Relaxed structures: P4/mmm MnPd(101) on Pnma MgB4(001)

2 cells of MnPd(101) on 2 of MgB4(001), with [010] along [100]; the film is strained by −3.8% and −4.5% in the plane and +4.6% along its normal. The learned potential PET-MAD placed the film on the substrate, for up to three pairs of terminations. DFT then relaxed up to 6 Å on each side of the interface, with the rest of the substrate held and the rest of the film rigid, and the same atoms of each slab alone.

The interface (96 B, 24 Mg, 24 Mn and 24 Pd atoms), relaxed in r2SCAN+rVV10:
168
Lattice="0 5.4674 0 -8.7544 0 0 0 0 48" pbc="T T F"
B -6.269 3.407 6.698
B -4.681 3.407 6.691
B -1.892 3.407 6.698
B -0.304 3.407 6.691
Mg -5.467 0.262 6.979
Mg -1.089 0.262 6.979
B -7.665 2.529 7.229
B -3.288 2.529 7.229
B -7.664 4.269 7.155
B -3.287 4.269 7.155
B -7.665 1.495 8.587
B -3.287 1.495 8.587
B -7.663 5.174 8.648
B -3.286 5.174 8.648
Mg -5.459 2.933 8.832
Mg -1.082 2.933 8.832
B -6.313 0.696 9.278
B -4.636 0.695 9.279
B -1.935 0.696 9.278
B -0.259 0.695 9.279
B -8.498 4.727 10.22
B -6.824 4.728 10.22
B -4.121 4.727 10.22
B -2.446 4.728 10.22
Mg -7.654 2.452 10.768
Mg -3.276 2.452 10.768
B -5.473 0.293 10.854
B -1.096 0.293 10.854
B -5.472 3.953 10.912
B -1.095 3.953 10.912
B -5.471 1.206 12.34
B -1.094 1.206 12.34
B -5.471 3.02 12.374
B -1.094 3.02 12.374
Mg -7.66 5.224 12.441
Mg -3.283 5.224 12.441
B -8.5 2.004 13.003
B -6.82 2.004 13.003
B -4.123 2.004 13.003
B -2.443 2.004 13.003
B -6.311 3.464 13.93
B -4.632 3.464 13.93
B -1.934 3.464 13.93
B -0.254 3.464 13.93
Mg -5.471 0.244 14.492
Mg -1.094 0.244 14.492
B -7.66 2.448 14.559
B -3.283 2.448 14.559
B -7.66 4.261 14.593
B -3.283 4.261 14.593
B -7.66 1.527 16.036
B -3.283 1.527 16.036
Mg -5.471 2.977 16.137
Mg -1.094 2.977 16.137
B -7.66 5.181 16.071
B -3.283 5.181 16.071
B -6.311 0.73 16.699
B -4.632 0.73 16.699
B -1.934 0.73 16.699
B -0.254 0.73 16.699
B -8.5 4.737 17.627
B -6.82 4.737 17.627
B -4.123 4.737 17.627
B -2.443 4.737 17.627
Mg -7.66 2.49 18.189
Mg -3.283 2.49 18.189
B -5.471 0.286 18.255
B -1.094 0.286 18.255
B -5.471 3.94 18.289
B -1.094 3.94 18.289
B -5.471 1.206 19.733
B -1.094 1.206 19.733
B -5.471 3.02 19.767
B -1.094 3.02 19.767
Mg -7.66 5.224 19.834
Mg -3.283 5.224 19.834
B -8.5 2.004 20.396
B -6.82 2.004 20.396
B -4.123 2.004 20.396
B -2.443 2.004 20.396
B -6.311 3.464 21.323
B -4.632 3.464 21.323
B -1.934 3.464 21.323
B -0.254 3.464 21.323
Mg -5.471 0.244 21.885
Mg -1.094 0.244 21.885
B -7.66 2.448 21.952
B -3.283 2.448 21.952
B -7.66 4.261 21.986
B -3.283 4.261 21.986
B -7.658 1.531 23.432
B -3.281 1.531 23.432
Mg -5.475 2.97 23.536
Mg -1.098 2.97 23.536
B -7.658 5.185 23.459
B -3.281 5.185 23.459
B -6.31 0.725 24.088
B -4.628 0.726 24.089
B -1.933 0.725 24.088
B -0.251 0.726 24.089
B -8.494 4.746 25.024
B -6.822 4.747 25.025
B -4.117 4.746 25.024
B -2.445 4.747 25.025
B -5.469 0.271 25.643
B -1.092 0.271 25.643
Mg -7.659 2.499 25.605
Mg -3.282 2.499 25.606
B -5.47 3.941 25.669
B -1.092 3.942 25.669
B -5.481 1.184 27.11
B -1.103 1.184 27.11
B -5.481 2.974 27.103
B -1.103 2.974 27.102
Mg -7.679 5.19 27.335
Mg -3.301 5.19 27.335
B -8.515 2.079 27.764
B -6.819 2.074 27.753
B -4.138 2.079 27.764
B -2.442 2.074 27.753
Mn -5.48 3.501 29.238
Mn -1.103 3.501 29.238
Mn -5.48 0.712 29.29
Mn -1.103 0.712 29.29
Pd -7.671 2.097 29.835
Pd -3.293 2.097 29.835
Pd -7.671 4.815 29.923
Pd -3.294 4.815 29.923
Pd -5.636 2.09 31.762
Pd -1.259 2.09 31.762
Pd -5.626 4.821 31.793
Pd -1.248 4.821 31.793
Mn -7.84 0.737 32.091
Mn -3.463 0.737 32.091
Mn -7.84 3.44 32.101
Mn -3.463 3.44 32.101
Mn -6.162 0.722 34.16
Mn -1.784 0.722 34.16
Mn -6.162 3.454 34.165
Mn -1.784 3.454 34.165
Pd -8.37 2.087 34.296
Pd -3.993 2.087 34.296
Pd -8.368 4.822 34.288
Pd -3.991 4.822 34.288
Mn -4.502 0.72 36.526
Mn -0.125 0.72 36.526
Pd -6.691 2.087 36.526
Pd -2.314 2.087 36.526
Mn -4.502 3.454 36.526
Mn -0.125 3.454 36.526
Pd -6.691 4.82 36.526
Pd -2.314 4.82 36.526
Mn -7.199 0.72 38.859
Mn -2.822 0.72 38.859
Pd -5.01 2.087 38.859
Pd -0.633 2.087 38.859
Mn -7.199 3.454 38.859
Mn -2.822 3.454 38.859
Pd -5.01 4.82 38.859
Pd -0.633 4.82 38.859
Mn -5.518 0.72 41.192
Mn -1.141 0.72 41.192
Pd -7.707 2.087 41.192
Pd -3.33 2.087 41.192
Mn -5.518 3.454 41.192
Mn -1.141 3.454 41.192
Pd -7.707 4.82 41.192
Pd -3.33 4.82 41.192

The strained slab of P4/mmm MnPd(101) alone (24 Mn and 24 Pd atoms), relaxed in r2SCAN+rVV10:
48
Lattice="0 5.4674 0 -8.7544 0 0 0 0 25.6" pbc="T T F"
Mn -5.505 0.629 7.082
Mn -1.128 0.629 7.082
Mn -5.505 3.363 7.082
Mn -1.128 3.363 7.082
Pd -7.703 1.996 7.175
Pd -3.326 1.996 7.175
Pd -7.703 4.73 7.175
Pd -3.326 4.73 7.175
Mn -8.18 0.629 9.382
Mn -3.803 0.629 9.382
Pd -5.986 1.996 9.421
Pd -1.609 1.996 9.421
Mn -8.18 3.363 9.382
Mn -3.803 3.363 9.382
Pd -5.986 4.73 9.421
Pd -1.609 4.73 9.421
Mn -6.513 0.629 11.689
Mn -2.136 0.629 11.689
Pd -8.697 1.996 11.689
Pd -4.32 1.996 11.689
Mn -6.513 3.363 11.689
Mn -2.136 3.363 11.689
Pd -8.697 4.73 11.689
Pd -4.32 4.73 11.689
Mn -4.846 0.629 13.966
Mn -0.469 0.629 13.966
Pd -7.035 1.996 13.966
Pd -2.658 1.996 13.966
Mn -4.846 3.363 13.966
Mn -0.469 3.363 13.966
Pd -7.035 4.73 13.966
Pd -2.658 4.73 13.966
Mn -7.543 0.629 16.299
Mn -3.166 0.629 16.299
Pd -5.354 1.996 16.299
Pd -0.977 1.996 16.299
Mn -7.543 3.363 16.299
Mn -3.166 3.363 16.299
Pd -5.354 4.73 16.299
Pd -0.977 4.73 16.299
Mn -5.863 0.629 18.632
Mn -1.485 0.629 18.632
Pd -8.051 1.996 18.632
Pd -3.674 1.996 18.632
Mn -5.863 3.363 18.632
Mn -1.485 3.363 18.632
Pd -8.051 4.73 18.632
Pd -3.674 4.73 18.632

The interface (96 B, 24 Mg, 24 Mn and 24 Pd atoms), relaxed in r2SCAN+rVV10:
168
Lattice="0 5.4674 0 -8.7544 0 0 0 0 48" pbc="T T F"
Mg -7.672 5.264 6.788
Mg -3.294 5.264 6.788
B -5.475 1.112 6.867
B -1.098 1.112 6.867
B -5.474 2.818 7.078
B -1.097 2.818 7.078
B -8.482 1.961 7.447
B -6.846 1.961 7.446
B -4.105 1.961 7.447
B -2.468 1.961 7.446
B -6.325 3.457 8.398
B -4.624 3.457 8.398
B -1.948 3.457 8.398
B -0.247 3.457 8.398
Mg -5.473 0.227 8.969
Mg -1.095 0.227 8.969
B -7.664 2.44 9.058
B -3.287 2.44 9.058
B -7.663 4.262 9.055
B -3.286 4.262 9.055
B -7.663 1.515 10.509
B -3.286 1.515 10.509
B -7.662 5.162 10.547
B -3.285 5.162 10.547
Mg -5.468 2.982 10.625
Mg -1.091 2.982 10.625
B -6.312 0.724 11.178
B -4.636 0.723 11.178
B -1.935 0.724 11.178
B -0.259 0.723 11.178
B -8.5 4.737 12.11
B -6.82 4.737 12.11
B -4.123 4.737 12.11
B -2.443 4.737 12.11
B -5.471 0.286 12.738
B -1.094 0.286 12.738
Mg -7.66 2.49 12.672
Mg -3.283 2.49 12.672
B -5.471 3.94 12.773
B -1.094 3.94 12.773
B -5.471 1.206 14.216
B -1.094 1.206 14.216
B -5.471 3.02 14.251
B -1.094 3.02 14.251
Mg -7.66 5.224 14.317
Mg -3.283 5.224 14.317
B -8.5 2.004 14.879
B -6.82 2.004 14.879
B -4.123 2.004 14.879
B -2.443 2.004 14.879
B -6.311 3.464 15.806
B -4.632 3.464 15.806
B -1.934 3.464 15.806
B -0.254 3.464 15.806
Mg -5.471 0.244 16.368
Mg -1.094 0.244 16.368
B -7.66 2.448 16.435
B -3.283 2.448 16.435
B -7.66 4.261 16.469
B -3.283 4.261 16.469
B -7.66 1.527 17.913
B -3.283 1.527 17.913
B -7.66 5.181 17.947
B -3.283 5.181 17.947
Mg -5.471 2.977 18.013
Mg -1.094 2.977 18.013
B -6.311 0.73 18.575
B -4.632 0.73 18.575
B -1.934 0.73 18.575
B -0.254 0.73 18.575
B -8.5 4.737 19.503
B -6.82 4.737 19.503
B -4.123 4.737 19.503
B -2.443 4.737 19.503
B -5.471 0.286 20.131
B -1.094 0.286 20.131
Mg -7.66 2.49 20.065
Mg -3.283 2.49 20.065
B -5.471 3.94 20.166
B -1.094 3.94 20.166
B -5.471 1.206 21.609
B -1.094 1.206 21.609
B -5.471 3.02 21.644
B -1.094 3.02 21.644
Mg -7.66 5.224 21.71
Mg -3.283 5.224 21.71
B -8.5 2.004 22.272
B -6.82 2.004 22.272
B -4.123 2.004 22.272
B -2.443 2.004 22.272
B -6.31 3.457 23.205
B -4.632 3.457 23.205
B -1.934 3.457 23.204
B -0.256 3.456 23.206
Mg -5.474 0.231 23.772
Mg -1.097 0.231 23.772
B -7.661 2.449 23.829
B -3.284 2.449 23.829
B -7.659 4.264 23.858
B -3.282 4.265 23.858
B -7.664 1.548 25.31
B -3.287 1.547 25.31
B -7.666 5.19 25.325
B -3.288 5.189 25.325
Mg -5.484 2.966 25.461
Mg -1.107 2.966 25.461
B -6.323 0.722 25.954
B -4.631 0.722 25.954
B -1.945 0.722 25.954
B -0.253 0.722 25.954
B -8.486 4.75 26.927
B -4.109 4.75 26.927
B -6.844 4.755 26.937
B -2.467 4.755 26.937
B -5.472 0.264 27.429
B -1.095 0.264 27.429
Mg -7.685 2.461 27.587
Mg -3.307 2.461 27.587
B -5.476 3.976 27.603
B -1.099 3.976 27.603
Mn -5.532 0.138 29.522
Mn -1.155 0.138 29.522
Mn -5.525 2.854 29.576
Mn -1.148 2.854 29.576
Pd -7.723 1.472 30.035
Pd -3.345 1.472 30.035
Pd -7.717 4.216 29.991
Pd -3.339 4.216 29.991
Pd -5.733 1.48 31.987
Pd -1.356 1.48 31.987
Pd -5.741 4.225 31.984
Pd -1.364 4.225 31.984
Mn -7.95 0.108 32.231
Mn -3.573 0.108 32.231
Mn -7.952 2.862 32.204
Mn -3.575 2.862 32.204
Mn -6.286 0.121 34.347
Mn -1.909 0.121 34.347
Mn -6.287 2.853 34.338
Mn -1.91 2.853 34.338
Pd -8.486 1.489 34.445
Pd -4.109 1.489 34.445
Pd -8.492 4.221 34.454
Pd -4.115 4.22 34.454
Mn -4.596 0.118 36.688
Mn -0.218 0.118 36.688
Pd -6.784 1.485 36.688
Pd -2.407 1.485 36.688
Mn -4.596 2.852 36.688
Mn -0.218 2.852 36.688
Pd -6.784 4.219 36.688
Pd -2.407 4.219 36.688
Mn -7.292 0.118 39.021
Mn -2.915 0.118 39.021
Pd -5.104 1.485 39.021
Pd -0.726 1.485 39.021
Mn -7.292 2.852 39.021
Mn -2.915 2.852 39.021
Pd -5.104 4.219 39.021
Pd -0.726 4.219 39.021
Mn -5.612 0.118 41.353
Mn -1.234 0.118 41.353
Pd -7.8 1.485 41.353
Pd -3.423 1.485 41.353
Mn -5.612 2.852 41.353
Mn -1.234 2.852 41.353
Pd -7.8 4.219 41.353
Pd -3.423 4.219 41.353
